Relaxed point defects in Ga2SnTe (I-42d)

Each is one defect in a periodic cell, named by the atoms that it adds and removes. Nearby atoms may have rearranged, and its site needn't be the most stable one. Unless it was free, the lattice is the bulk crystal's, which may come from another functional.

One Te vacancy (Ga24Sn12Te11, charge -2), relaxed in r2SCAN:
47
Lattice="3.096 -9.288 -6.2488 3.096 9.288 -6.2488 9.288 -3.096 6.2488" pbc="T T T"
Sn 6.236 -3.06 -9.401
Sn 6.172 3.055 -9.347
Ga 4.685 -4.432 -7.779
Ga 7.123 -1.057 -7.767
Ga 5.176 1.086 -7.75
Sn 8.972 -2.762 -6.372
Sn 3.315 2.814 -6.352
Te 6.259 -6.096 -6.222
Te 6.196 6.13 -6.244
Sn 3.424 -2.754 -6.134
Sn 8.996 2.721 -6.105
Ga 14.014 -4.698 -4.754
Ga 10.759 -1.508 -4.785
Ga 5.138 -0.892 -4.817
Ga 7.294 0.871 -4.788
Ga 4.574 -7.655 -4.72
Ga 4.511 4.538 -4.69
Ga 7.908 -4.462 -4.613
Te 6.153 -9.255 -3.162
Te 12.397 -3.095 -3.204
Sn 9.248 -0.077 -3.169
Sn 3.162 -0.04 -3.165
Sn 9.297 -6.127 -3.069
Te 6.172 3.027 -3.134
Te 12.371 3.069 -3.136
Sn 9.221 6.203 -3.093
Te 6.153 -3.073 -3.041
Ga 10.888 -10.955 -1.595
Ga 1.587 -1.472 -1.576
Ga 10.902 1.29 -1.618
Ga 7.527 4.872 -1.56
Ga 7.668 -7.598 -1.547
Ga 4.673 -4.867 -1.508
Ga 10.932 -4.739 -1.509
Ga 7.786 -1.523 -1.506
Ga 4.593 1.466 -1.536
Te 9.229 3.093 -0.074
Te 9.401 -9.201 -0.048
Sn 0.054 0.005 -0.009
Sn 6.203 0.007 -0.024
Te 9.207 -3.229 0.098
Ga 4.735 -1.533 1.545
Ga 11.148 -7.587 1.56
Ga 7.396 -4.831 1.622
Ga 10.963 -1.59 1.564
Ga 7.592 1.58 1.575
Te 9.318 0.049 3.122

One Te vacancy (Ga24Sn12Te11, charge -3, atomic moments summing to 0.6 μB), loosely relaxed in r2SCAN:
47
Lattice="3.096 -9.288 -6.2488 3.096 9.288 -6.2488 9.288 -3.096 6.2488" pbc="T T T"
Te 9.213 -0.017 -9.365
Sn 6.186 -3.036 -9.324
Sn 6.203 3.056 -9.303
Ga 4.619 -4.476 -7.767
Ga 5.274 1.153 -7.594
Ga 6.976 -1.098 -7.549
Sn 8.972 -2.789 -6.347
Sn 3.318 2.878 -6.332
Te 6.239 -6.136 -6.243
Te 6.214 6.145 -6.228
Sn 3.333 -2.84 -6.102
Sn 9.083 2.788 -6.098
Ga 7.186 0.989 -4.99
Ga 5.218 -1.042 -4.949
Ga 4.577 -7.68 -4.687
Ga 14 -4.672 -4.709
Ga 10.706 -1.508 -4.738
Ga 7.911 -4.524 -4.634
Ga 4.487 4.611 -4.649
Sn 3.234 -0.114 -3.252
Sn 9.168 0.059 -3.271
Te 12.401 -3.048 -3.153
Sn 9.31 -6.166 -3.077
Te 6.177 -3.083 -3.079
Te 6.165 3.082 -3.138
Te 12.391 3.079 -3.113
Sn 9.246 6.19 -3.111
Ga 10.882 -10.974 -1.579
Ga 7.672 -7.627 -1.563
Ga 7.795 -1.467 -1.576
Ga 1.627 -1.442 -1.584
Ga 10.875 1.279 -1.635
Ga 4.597 1.447 -1.589
Ga 7.528 4.889 -1.569
Ga 4.735 -4.84 -1.508
Ga 10.94 -4.752 -1.533
Te 9.23 3.111 -0.055
Te 9.369 -9.243 -0.032
Te 9.25 -3.176 0.039
Sn 0.06 -0.007 0.007
Sn 6.2 0.008 -0.043
Ga 11.007 -1.612 1.544
Ga 11.094 -7.656 1.59
Ga 7.489 -4.783 1.58
Ga 4.743 -1.514 1.561
Ga 7.608 1.56 1.559
Te 9.32 -0.004 3.099

One Sn vacancy (Ga24Sn11Te12, charge +4), relaxed in r2SCAN:
47
Lattice="3.096 -9.288 -6.2488 3.096 9.288 -6.2488 9.288 -3.096 6.2488" pbc="T T T"
Sn 6.355 -3.164 -9.316
Sn 6.055 3.118 -9.271
Ga 4.634 -4.467 -7.76
Ga 4.606 1.548 -7.751
Ga 7.735 -1.585 -7.749
Te 6.222 -6.15 -6.283
Sn 9.247 -3.089 -6.246
Sn 3.102 -3.022 -6.237
Te 6.187 -0.001 -6.219
Te 12.394 0.003 -6.202
Te 6.205 6.132 -6.208
Ga 10.704 -1.577 -4.703
Ga 7.876 1.526 -4.695
Ga 4.531 4.534 -4.702
Ga 7.813 -4.588 -4.632
Ga 4.518 -1.517 -4.645
Ga 4.893 -7.339 -4.308
Ga 13.683 -5.102 -4.333
Sn 9.295 -0.024 -3.15
Te 12.378 3.024 -3.16
Te 6.218 3.076 -3.156
Sn 9.235 6.05 -3.214
Te 6.239 -9.323 -3.118
Sn 9.272 -6.148 -3.131
Te 6.154 -3.061 -3.106
Te 12.343 -3.124 -3.133
Sn 3.118 0.172 -3.148
Ga 10.409 -10.54 -2.01
Ga 1.936 -1.804 -1.936
Ga 7.785 -7.633 -1.567
Ga 4.688 -4.767 -1.564
Ga 7.744 -1.433 -1.578
Ga 10.859 1.362 -1.588
Ga 7.65 4.77 -1.567
Ga 10.785 -4.752 -1.525
Ga 4.717 1.459 -1.531
Te 9.282 3.085 -0.132
Sn 6.215 -6.219 -0.004
Te 9.275 -3.073 -0.005
Sn 6.248 0.021 -0.011
Sn 12.361 -0.05 -0.008
Ga 11.011 -7.735 1.511
Ga 7.701 -4.664 1.496
Ga 4.8 -1.533 1.506
Ga 10.852 -1.523 1.54
Ga 7.609 1.652 1.525
Te 9.296 0.123 3.095

One Sn vacancy (Ga24Sn11Te12, charge -4), loosely relaxed in r2SCAN:
47
Lattice="3.096 -9.288 -6.2488 3.096 9.288 -6.2488 9.288 -3.096 6.2488" pbc="T T T"
Sn 6.166 -2.872 -9.593
Ga 4.641 -4.38 -7.992
Ga 7.763 -1.69 -7.855
Ga 4.608 1.696 -7.876
Te 6.083 -6.141 -6.363
Sn 3.134 3.155 -6.255
Sn 9.28 -3.124 -6.24
Te 12.411 -0.163 -6.249
Te 6.128 -0.023 -6.236
Ga 4.044 -8.226 -5.297
Ga 14.57 -4.14 -5.228
Ga 7.792 -4.716 -4.744
Ga 7.831 1.53 -4.7
Ga 4.593 4.753 -4.71
Ga 10.696 -1.566 -4.641
Ga 4.365 -1.538 -4.616
Sn 3.148 -6.397 -3.347
Te 6.182 -9.275 -3.144
Sn 9.273 -6.22 -3.126
Te 6.144 -3.111 -3.144
Te 12.351 -3.102 -3.129
Sn 9.247 -0.012 -3.1
Te 6.188 3.107 -3.125
Sn 2.911 -0.045 -2.946
Ga 4.596 -4.892 -1.651
Ga 10.783 -4.696 -1.564
Ga 4.574 1.469 -1.562
Ga 10.834 1.464 -1.59
Ga 7.796 4.757 -1.556
Ga 7.775 -7.758 -1.539
Ga 7.664 -1.411 -1.52
Ga 11.407 -11.462 -1.001
Ga 1.176 -1.088 -1.017
Sn 6.219 -6.225 -0.029
Sn 12.319 -6.212 -0.034
Te 3.226 -3.055 0.026
Te 9.254 -3.05 0.041
Te 9.409 3.187 -0.004
Sn 6.161 0.082 0.057
Ga 7.74 1.623 1.528
Ga 10.882 -7.829 1.551
Ga 7.583 -4.683 1.63
Ga 10.995 -1.468 1.63
Ga 4.9 -1.55 1.752
Te 9.312 -6.191 3.109
Te 9.263 0.033 3.116
Sn 6.433 -3.048 3.35

One Sn vacancy (Ga24Sn11Te12, charge +2), relaxed in r2SCAN:
47
Lattice="3.096 -9.288 -6.2488 3.096 9.288 -6.2488 9.288 -3.096 6.2488" pbc="T T T"
Sn 6.371 -3.126 -9.428
Sn 5.994 3.098 -9.24
Ga 4.599 -4.356 -7.863
Ga 4.493 1.504 -7.755
Ga 7.712 -1.634 -7.732
Te 6.182 -6.077 -6.308
Sn 9.283 3.068 -6.25
Te 6.173 6.169 -6.252
Sn 9.3 -3.092 -6.212
Te 6.093 -0.042 -6.156
Te 12.358 -0.012 -6.164
Ga 7.907 1.421 -4.717
Ga 4.667 4.502 -4.662
Ga 7.795 -4.574 -4.628
Ga 10.823 -1.734 -4.558
Ga 4.335 -1.531 -4.502
Ga 4.841 -7.313 -4.336
Te 12.532 -3.252 -3.185
Sn 9.316 -0.134 -3.15
Te 12.365 3.034 -3.151
Sn 9.206 6.065 -3.223
Te 6.215 -9.296 -3.128
Sn 9.304 -6.109 -3.131
Te 6.116 -3.069 -3.082
Te 6.257 2.959 -3.118
Sn 2.819 -0.001 -2.882
Ga 10.377 -10.531 -1.983
Ga 7.792 -7.611 -1.582
Ga 4.637 -4.774 -1.556
Ga 10.85 -4.655 -1.592
Ga 10.821 1.35 -1.626
Ga 7.722 -1.443 -1.541
Ga 4.597 1.407 -1.532
Ga 7.685 4.715 -1.545
Ga 1.162 -1.469 -1.269
Te 9.422 3.137 -0.125
Sn 12.34 -6.098 -0.003
Te 9.288 -3.065 0.009
Sn 12.367 -0.005 0.025
Sn 6.238 0.075 -0.008
Ga 11.863 4.223 0.73
Ga 10.988 -7.713 1.534
Ga 7.694 -4.682 1.511
Ga 4.78 -1.524 1.476
Ga 7.662 1.72 1.494
Ga 10.915 -1.535 1.617
Te 9.264 0.142 3.097

One Sn vacancy (Ga24Sn11Te12, charge -2), loosely relaxed in r2SCAN:
47
Lattice="3.096 -9.288 -6.2488 3.096 9.288 -6.2488 9.288 -3.096 6.2488" pbc="T T T"
Sn 6.133 -2.872 -9.557
Ga 4.6 -4.394 -7.993
Ga 4.674 1.703 -7.903
Ga 7.719 -1.663 -7.833
Te 6.198 -6.065 -6.366
Te 12.409 -0.123 -6.298
Sn 9.283 -3.082 -6.246
Te 6.109 -0.01 -6.232
Ga 4.575 -8.089 -5.087
Ga 13.964 -4.368 -4.913
Ga 4.518 4.82 -4.804
Ga 7.857 -4.654 -4.697
Ga 10.669 -1.439 -4.727
Ga 7.789 1.58 -4.706
Ga 4.403 -1.574 -4.604
Sn 3.164 -6.367 -3.397
Te 6.141 3.187 -3.182
Te 6.246 -9.29 -3.09
Sn 9.278 -6.211 -3.102
Te 6.17 -3.093 -3.12
Te 12.276 -3.031 -3.133
Sn 9.203 0.022 -3.131
Sn 3.065 0.123 -3.047
Sn 9.483 6.078 -2.968
Ga 4.565 -4.826 -1.682
Ga 10.854 1.462 -1.683
Ga 4.687 1.532 -1.559
Ga 7.723 4.735 -1.57
Ga 7.784 -7.694 -1.488
Ga 10.791 -4.718 -1.534
Ga 7.703 -1.411 -1.511
Ga 1.433 -0.494 -1.021
Ga 11.305 5.95 -0.932
Sn 6.147 -6.194 -0.059
Sn 12.42 0.075 -0.088
Sn 12.332 -6.22 -0.012
Te 9.279 -3.055 0.047
Te 3.13 -2.918 0.01
Te 9.252 3.038 -0.048
Sn 6.189 0.051 0.062
Ga 10.849 -7.835 1.5
Ga 7.623 -4.765 1.574
Ga 10.99 -1.395 1.569
Ga 7.697 1.523 1.633
Ga 4.914 -1.549 1.742
Te 9.356 -6.187 3.092
Te 9.287 -0.028 3.157

One Sn vacancy (Ga24Sn11Te12, charge -3, atomic moments summing to 0.6 μB), relaxed in r2SCAN:
47
Lattice="3.096 -9.288 -6.2488 3.096 9.288 -6.2488 9.288 -3.096 6.2488" pbc="T T T"
Sn 6.175 -2.88 -9.579
Ga 4.636 -4.393 -7.994
Ga 4.615 1.664 -7.874
Ga 7.762 -1.686 -7.842
Te 6.08 -6.135 -6.35
Sn 3.127 3.144 -6.26
Sn 9.289 -3.131 -6.233
Te 12.417 -0.164 -6.242
Te 6.13 -0.028 -6.229
Ga 4.067 -8.24 -5.301
Ga 14.563 -4.147 -5.243
Ga 7.785 -4.707 -4.736
Ga 7.829 1.531 -4.707
Ga 4.59 4.733 -4.721
Ga 4.376 -1.555 -4.618
Ga 10.712 -1.58 -4.636
Sn 3.124 -6.385 -3.333
Te 6.163 -9.265 -3.136
Sn 9.273 -6.215 -3.128
Te 6.152 -3.105 -3.135
Te 12.366 -3.118 -3.121
Sn 9.249 -0.015 -3.109
Te 6.188 3.113 -3.136
Sn 2.939 -0.016 -2.964
Ga 4.601 -4.88 -1.663
Ga 10.772 -4.699 -1.56
Ga 4.584 1.489 -1.552
Ga 10.832 1.458 -1.598
Ga 7.796 4.741 -1.553
Ga 7.777 -7.75 -1.546
Ga 7.677 -1.416 -1.518
Ga 11.333 -11.489 -1.019
Ga 1.245 -1.044 -1.038
Sn 6.219 -6.223 -0.025
Sn 12.323 -6.208 -0.037
Te 9.254 -3.056 0.047
Te 3.2 -3.046 0.03
Sn 6.179 0.091 0.048
Te 9.419 3.181 0.002
Ga 10.881 -7.805 1.542
Ga 7.744 1.619 1.544
Ga 7.586 -4.685 1.63
Ga 10.976 -1.469 1.62
Ga 4.873 -1.515 1.727
Te 9.32 -6.171 3.148
Te 9.26 0.012 3.138
Sn 6.394 -3.053 3.326

One Sn vacancy (Ga24Sn11Te12, charge +1, atomic moments summing to 0.5 μB), relaxed in r2SCAN:
47
Lattice="3.096 -9.288 -6.2488 3.096 9.288 -6.2488 9.288 -3.096 6.2488" pbc="T T T"
Sn 6.277 -3.055 -9.524
Te 9.314 -0.04 -9.382
Sn 6.014 3.09 -9.275
Ga 4.586 -4.358 -7.925
Ga 7.695 -1.714 -7.764
Ga 4.538 1.492 -7.768
Te 6.18 -6.072 -6.33
Sn 9.251 3.063 -6.272
Sn 9.318 -3.115 -6.232
Te 6.104 -0.079 -6.167
Te 12.329 -0.034 -6.226
Sn 3.107 3.078 -6.246
Ga 7.865 1.446 -4.714
Ga 4.641 4.565 -4.688
Ga 7.802 -4.576 -4.638
Ga 10.792 -1.682 -4.591
Ga 4.315 -1.544 -4.516
Ga 4.887 -7.313 -4.337
Te 12.497 -3.222 -3.205
Te 12.383 3.012 -3.163
Sn 9.258 6.035 -3.173
Sn 9.294 -6.122 -3.127
Te 6.113 -3.069 -3.086
Sn 9.293 -0.099 -3.149
Te 6.219 2.987 -3.124
Sn 2.806 -0.021 -2.88
Ga 10.637 -10.811 -1.737
Ga 7.763 -7.622 -1.592
Ga 10.834 -4.646 -1.59
Ga 10.84 1.35 -1.62
Ga 4.6 -4.748 -1.548
Ga 7.722 -1.441 -1.541
Ga 4.584 1.398 -1.538
Ga 7.72 4.66 -1.532
Ga 1.116 -1.445 -1.243
Te 9.471 3.141 -0.098
Sn 12.329 -6.127 -0.026
Te 3.114 -3.073 0.037
Te 9.272 -3.069 0.027
Sn 6.253 0.09 -0.004
Ga 11.745 4.639 0.81
Ga 10.955 -7.76 1.489
Ga 7.674 -4.729 1.516
Ga 4.86 -1.515 1.538
Ga 7.685 1.722 1.502
Ga 10.936 -1.526 1.618
Te 9.243 0.088 3.106

One Ga vacancy (Ga23Sn12Te12, charge -3), relaxed in r2SCAN:
47
Lattice="3.096 -9.288 -6.2488 3.096 9.288 -6.2488 9.288 -3.096 6.2488" pbc="T T T"
Sn 6.171 -3.04 -9.405
Te 9.206 0.009 -9.426
Ga 4.713 1.747 -7.909
Ga 4.686 -4.511 -7.812
Ga 7.786 -1.66 -7.842
Te 6.133 -6.212 -6.269
Te 6.177 -0.013 -6.255
Te 12.351 -0.048 -6.28
Sn 3.142 3.113 -6.28
Sn 9.276 -3.111 -6.247
Sn 3.367 -8.847 -5.839
Ga 7.812 -4.71 -4.763
Ga 14.123 -4.486 -4.753
Ga 4.487 -1.552 -4.672
Ga 10.707 -1.563 -4.681
Ga 7.857 1.542 -4.714
Ga 4.541 4.713 -4.708
Sn 3.276 -6.548 -3.496
Te 6.166 -3.141 -3.156
Sn 9.239 -6.226 -3.129
Te 12.337 -3.1 -3.096
Sn 3.06 -0.027 -3.051
Sn 9.265 -0.012 -3.118
Te 6.19 3.112 -3.141
Ga 4.502 -4.919 -1.707
Ga 7.673 -7.743 -1.612
Ga 10.801 -4.795 -1.553
Ga 7.676 -1.44 -1.564
Ga 10.845 1.442 -1.58
Ga 7.753 4.76 -1.558
Ga 4.603 1.503 -1.542
Ga 10.955 -11.073 -1.432
Ga 1.428 -1.314 -1.334
Sn 6.171 -6.201 -0.082
Sn 12.351 -6.236 0.016
Te 3.161 -3.079 0.008
Te 9.272 -3.088 0.004
Sn 6.149 0.018 0.015
Te 9.319 3.121 0.001
Ga 7.586 -4.685 1.545
Ga 10.953 -7.851 1.631
Ga 10.996 -1.531 1.58
Ga 7.64 1.556 1.556
Ga 4.756 -1.522 1.677
Te 9.277 -6.169 3.121
Te 9.289 0.01 3.118
Sn 6.258 -3.097 3.167

One Ga vacancy (Ga23Sn12Te12, charge -2, atomic moments summing to 0.6 μB), loosely relaxed in r2SCAN:
47
Lattice="3.096 -9.288 -6.2488 3.096 9.288 -6.2488 9.288 -3.096 6.2488" pbc="T T T"
Sn 6.172 -3.042 -9.4
Te 9.217 0 -9.411
Ga 4.652 1.661 -7.864
Ga 4.697 -4.542 -7.829
Ga 7.789 -1.666 -7.839
Te 6.134 -6.219 -6.268
Te 12.335 -0.038 -6.267
Sn 3.126 3.123 -6.269
Sn 9.278 -3.114 -6.245
Te 6.173 -0.029 -6.249
Sn 3.312 -8.826 -5.814
Ga 7.819 -4.719 -4.769
Ga 14.107 -4.494 -4.727
Ga 4.485 -1.572 -4.667
Ga 10.693 -1.56 -4.671
Ga 7.832 1.545 -4.704
Ga 4.539 4.712 -4.709
Sn 3.126 -6.542 -3.454
Te 6.183 -3.139 -3.163
Sn 9.238 -6.234 -3.136
Te 12.306 -3.12 -3.092
Sn 3.092 0.011 -3.074
Sn 9.258 0.001 -3.118
Te 6.188 3.13 -3.147
Ga 4.593 -4.953 -1.757
Ga 7.683 -7.743 -1.615
Ga 10.781 -4.805 -1.555
Ga 7.687 -1.443 -1.555
Ga 10.842 1.452 -1.581
Ga 7.752 4.765 -1.56
Ga 4.626 1.517 -1.541
Ga 10.934 -11.039 -1.442
Ga 1.534 -1.26 -1.315
Sn 6.193 -6.226 -0.057
Sn 12.377 -6.228 -0.019
Te 3.161 -3.121 -0.029
Te 9.274 -3.094 0.002
Sn 6.164 0.025 0.009
Te 9.33 3.134 -0.003
Ga 10.936 -7.803 1.558
Ga 7.611 -4.682 1.557
Ga 4.759 -1.522 1.648
Ga 10.978 -1.53 1.57
Ga 7.652 1.564 1.553
Te 9.287 0.007 3.114
Te 9.321 -6.146 3.181
Sn 6.256 -3.099 3.16

One interstitial Te atom (Ga24Sn12Te13, charge -2), loosely relaxed in r2SCAN:
49
Lattice="3.096 -9.288 -6.2488 3.096 9.288 -6.2488 9.288 -3.096 6.2488" pbc="T T T"
Sn 6.213 -3.088 -9.296
Sn 6.161 3.048 -9.333
Ga 7.79 -1.636 -7.785
Ga 4.574 1.678 -7.708
Ga 4.863 -4.463 -7.502
Sn 9.37 -3.095 -6.282
Te 6.179 -0.011 -6.222
Te 6.083 5.979 -6.209
Te 6.345 -6.192 -6.116
Sn 3.24 -3.065 -6.059
Ga 4.543 -7.739 -4.655
Ga 10.75 -1.518 -4.704
Ga 7.856 1.536 -4.741
Ga 4.346 4.552 -4.685
Ga 7.985 -4.644 -4.623
Ga 14.121 -4.592 -4.62
Ga 4.454 -1.376 -4.453
Sn 9.449 -6.348 -3.284
Te 6.19 -3.208 -3.241
Sn 9.321 0.047 -3.151
Te 6.308 3.256 -3.239
Te 6.203 -9.245 -3.075
Te 12.405 -3.098 -3.121
Sn 3.225 0.427 -2.898
Ga 11.065 -5.067 -1.691
Ga 7.957 -1.686 -1.717
Ga 7.932 5.015 -1.73
Ga 7.86 -7.612 -1.595
Ga 4.67 -4.834 -1.557
Ga 1.712 -1.401 -1.553
Ga 11.06 -10.836 -1.511
Ga 10.843 1.445 -1.486
Ga 5.227 1.822 -1.238
Sn 5.41 -0.802 -0.893
Te 9.418 -3.511 -0.26
Te 9.376 3.327 -0.137
Te 9.355 -9.287 0.025
Sn 6.263 -6.238 -0.017
Sn 0.094 -0.034 0.019
Sn 12.159 -0.172 0.15
Ga 7.018 2.071 0.543
Te 7.954 -0.404 0.706
Ga 7.697 -4.667 1.518
Ga 4.664 -1.559 1.504
Ga 10.97 -7.732 1.612
Ga 10.538 -1.675 1.75
Sn 6.44 -2.852 2.98
Te 9.341 -6.176 3.158
Te 9.384 0.314 3.518

One interstitial Te atom (Ga24Sn12Te13, charge -1, atomic moments summing to 0.5 μB), loosely relaxed in r2SCAN:
49
Lattice="3.096 -9.288 -6.2488 3.096 9.288 -6.2488 9.288 -3.096 6.2488" pbc="T T T"
Sn 6.199 -3.097 -9.295
Te 9.282 0.017 -9.329
Sn 6.168 3.055 -9.338
Ga 7.768 -1.641 -7.779
Ga 4.583 1.65 -7.755
Ga 4.871 -4.491 -7.512
Sn 9.335 -3.098 -6.266
Te 6.175 0.003 -6.224
Te 6.096 6.003 -6.228
Sn 3.139 9.217 -6.205
Te 6.298 -6.176 -6.063
Sn 3.261 -3.092 -6.065
Ga 10.764 -1.531 -4.718
Ga 7.854 1.554 -4.745
Ga 4.39 4.586 -4.671
Ga 4.514 -7.774 -4.643
Ga 14.058 -4.662 -4.632
Ga 7.956 -4.616 -4.573
Ga 4.511 -1.401 -4.481
Sn 9.409 -6.365 -3.291
Sn 9.366 0.08 -3.19
Te 6.305 3.268 -3.231
Te 6.238 -3.129 -3.115
Te 12.393 -3.121 -3.124
Sn 3.2 0.312 -2.92
Ga 11.065 -5.096 -1.681
Ga 8.125 -1.645 -1.658
Ga 7.907 5.004 -1.69
Ga 7.839 -7.644 -1.596
Ga 4.677 -4.835 -1.55
Ga 10.85 1.523 -1.551
Ga 11.036 -10.875 -1.506
Ga 1.669 -1.412 -1.515
Ga 5.011 1.832 -1.366
Sn 5.459 -0.749 -0.868
Te 9.543 -3.455 -0.146
Te 9.291 3.254 -0.141
Te 9.363 -9.297 0.012
Sn 6.285 -6.222 -0.015
Sn 12.242 -0.05 0.037
Ga 6.876 1.972 0.503
Te 7.938 -0.445 0.742
Ga 7.71 -4.624 1.505
Ga 4.652 -1.563 1.512
Ga 10.971 -7.739 1.605
Ga 10.761 -1.482 1.717
Sn 6.401 -2.874 2.999
Te 9.351 -6.143 3.13
Te 9.418 0.241 3.512

One interstitial Sn atom (Ga24Sn13Te12, charge +2), relaxed in r2SCAN:
49
Lattice="3.096 -9.288 -6.2488 3.096 9.288 -6.2488 9.288 -3.096 6.2488" pbc="T T T"
Te 9.287 -0.006 -9.377
Sn 6.17 3.065 -9.375
Sn 6.195 -3.065 -9.34
Ga 4.692 -4.516 -7.772
Ga 7.753 -1.638 -7.798
Ga 4.639 1.596 -7.842
Te 6.195 -6.215 -6.252
Sn 3.188 3.133 -6.271
Sn 3.111 -9.283 -6.229
Sn 9.276 -3.09 -6.249
Te 6.197 0.009 -6.249
Te 12.381 -0.023 -6.243
Te 6.202 6.179 -6.237
Ga 4.541 -7.746 -4.668
Ga 7.834 -4.657 -4.722
Ga 14.062 -4.626 -4.652
Ga 4.543 -1.556 -4.732
Ga 10.738 -1.581 -4.69
Ga 7.812 1.588 -4.686
Ga 4.535 4.713 -4.652
Te 6.089 -3.195 -3.208
Sn 9.28 0.006 -3.187
Te 12.361 -3.114 -3.127
Te 6.183 3.139 -3.131
Sn 9.158 -6.121 -3.025
Sn 3.235 -0.083 -3.029
Ga 7.568 -1.527 -1.737
Ga 11.007 1.541 -1.747
Ga 10.864 -4.782 -1.573
Ga 4.693 1.516 -1.572
Ga 7.718 4.79 -1.574
Ga 10.837 -10.971 -1.531
Ga 7.705 -7.696 -1.522
Ga 4.599 -4.811 -1.535
Ga 1.572 -1.431 -1.51
Sn 6.199 -6.203 -0.005
Sn 12.383 -6.21 -0.008
Te 9.292 -3.141 -0.019
Sn 6.128 -0.022 0.01
Sn 9.3 -0.005 0.004
Te 9.301 3.149 -0.017
Ga 10.972 -7.779 1.532
Ga 7.606 -4.637 1.548
Ga 4.734 -1.593 1.613
Ga 11.119 -1.619 1.684
Ga 7.489 1.645 1.675
Te 9.392 -6.1 3.015
Sn 6.218 -3.105 3.139
Te 9.315 0.016 3.223

One interstitial Sn atom (Ga24Sn13Te12, charge -2), relaxed in r2SCAN:
49
Lattice="3.096 -9.288 -6.2488 3.096 9.288 -6.2488 9.288 -3.096 6.2488" pbc="T T T"
Sn 6.095 -3.264 -9.568
Ga 7.756 -1.76 -8.277
Ga 4.295 1.746 -8.29
Ga 4.626 -4.535 -7.807
Te 6.512 0.533 -7.669
Te 6.161 -6.2 -6.257
Sn 3.161 -2.914 -6.334
Sn 15.442 -3.084 -6.198
Sn 8.986 -2.783 -6.191
Sn 3.27 2.874 -6.181
Te 6.189 6.167 -6.219
Sn 9.153 2.903 -6.101
Sn 6.932 -0.656 -5.194
Ga 10.581 -1.283 -4.757
Ga 13.97 -4.657 -4.691
Ga 7.785 -4.597 -4.665
Ga 4.616 4.52 -4.707
Ga 4.468 -7.692 -4.648
Ga 4.61 -1.595 -4.591
Ga 7.853 1.576 -4.207
Te 12.131 -3.135 -3.391
Te 6.336 -9.306 -3.349
Sn 2.941 -5.988 -3.298
Sn 9.242 -6.195 -3.151
Sn 3.092 -0.083 -3.07
Te 12.358 3.118 -3.097
Sn 9.199 6.134 -3.037
Te 6.095 -3.27 -2.924
Te 6.188 3.246 -2.892
Sn 9.503 0.137 -2.838
Ga 10.823 -10.972 -1.577
Ga 7.661 -7.625 -1.567
Ga 10.785 -4.717 -1.612
Ga 7.82 -1.495 -1.597
Ga 4.634 1.435 -1.556
Ga 1.515 -1.434 -1.486
Ga 4.523 -4.963 -1.445
Ga 11.101 1.422 -1.277
Ga 7.648 4.899 -1.219
Te 9.319 -9.209 -0.056
Sn 6.267 -0.016 -0.088
Te 9.32 3.061 -0.011
Te 9.25 -3.158 0.058
Ga 10.913 -7.478 1.398
Ga 4.905 -1.581 1.493
Ga 7.495 -4.699 1.595
Ga 10.951 -1.645 1.61
Ga 7.627 1.537 1.558
Te 9.283 -0.023 3.116

One interstitial Sn atom (Ga24Sn13Te12, charge -4), loosely relaxed in r2SCAN:
49
Lattice="3.096 -9.288 -6.2488 3.096 9.288 -6.2488 9.288 -3.096 6.2488" pbc="T T T"
Sn 6.275 -0.1 -12.299
Ga 7.202 -1.564 -8.216
Ga 4.558 -4.601 -7.723
Sn 8.886 -2.795 -6.469
Sn 3.231 -2.84 -6.277
Te 6.234 -6.158 -6.198
Te 12.34 0.075 -6.103
Te 6.363 0.077 -5.964
Sn 3.933 1.783 -5.807
Ga 4.579 4.292 -4.923
Ga 13.849 -4.698 -4.753
Ga 10.443 -1.47 -4.82
Ga 8.043 -4.609 -4.729
Ga 4.579 -7.697 -4.608
Ga 4.704 -1.492 -4.537
Ga 8.017 1.617 -4.462
Sn 2.738 5.705 -3.544
Sn 9.6 -6.264 -3.332
Te 12.27 -2.948 -3.348
Sn 3.114 -6.053 -3.17
Te 6.257 -9.178 -3.068
Te 6.271 -3.204 -3.057
Sn 3.135 0.063 -3.077
Sn 9.351 0.002 -2.961
Te 6.283 3.194 -3.034
Ga 13.318 -0.756 -2.095
Ga 11.509 0.866 -1.806
Ga 10.91 -4.65 -1.668
Ga 7.95 -7.508 -1.617
Ga 4.692 1.535 -1.564
Ga 7.489 5.171 -1.621
Ga 4.682 -4.792 -1.471
Ga 1.664 -1.425 -1.451
Ga 7.711 -1.445 -1.519
Ga 10.722 -11.115 -1.183
Te 9.102 3.603 -0.342
Sn 6.304 -6.206 0.046
Te 9.271 -3.126 0.015
Sn 6.244 0.135 -0.025
Te 3.211 -3.098 0.106
Sn 10.702 0.904 0.728
Ga 8.112 1.538 1.276
Ga 11.065 -7.489 1.523
Ga 7.595 -4.569 1.638
Ga 4.848 -1.311 1.59
Ga 10.639 -1.527 1.927
Sn 6.168 -2.935 3.147
Te 9.326 -6.113 3.17
Te 8.936 -0.073 3.66
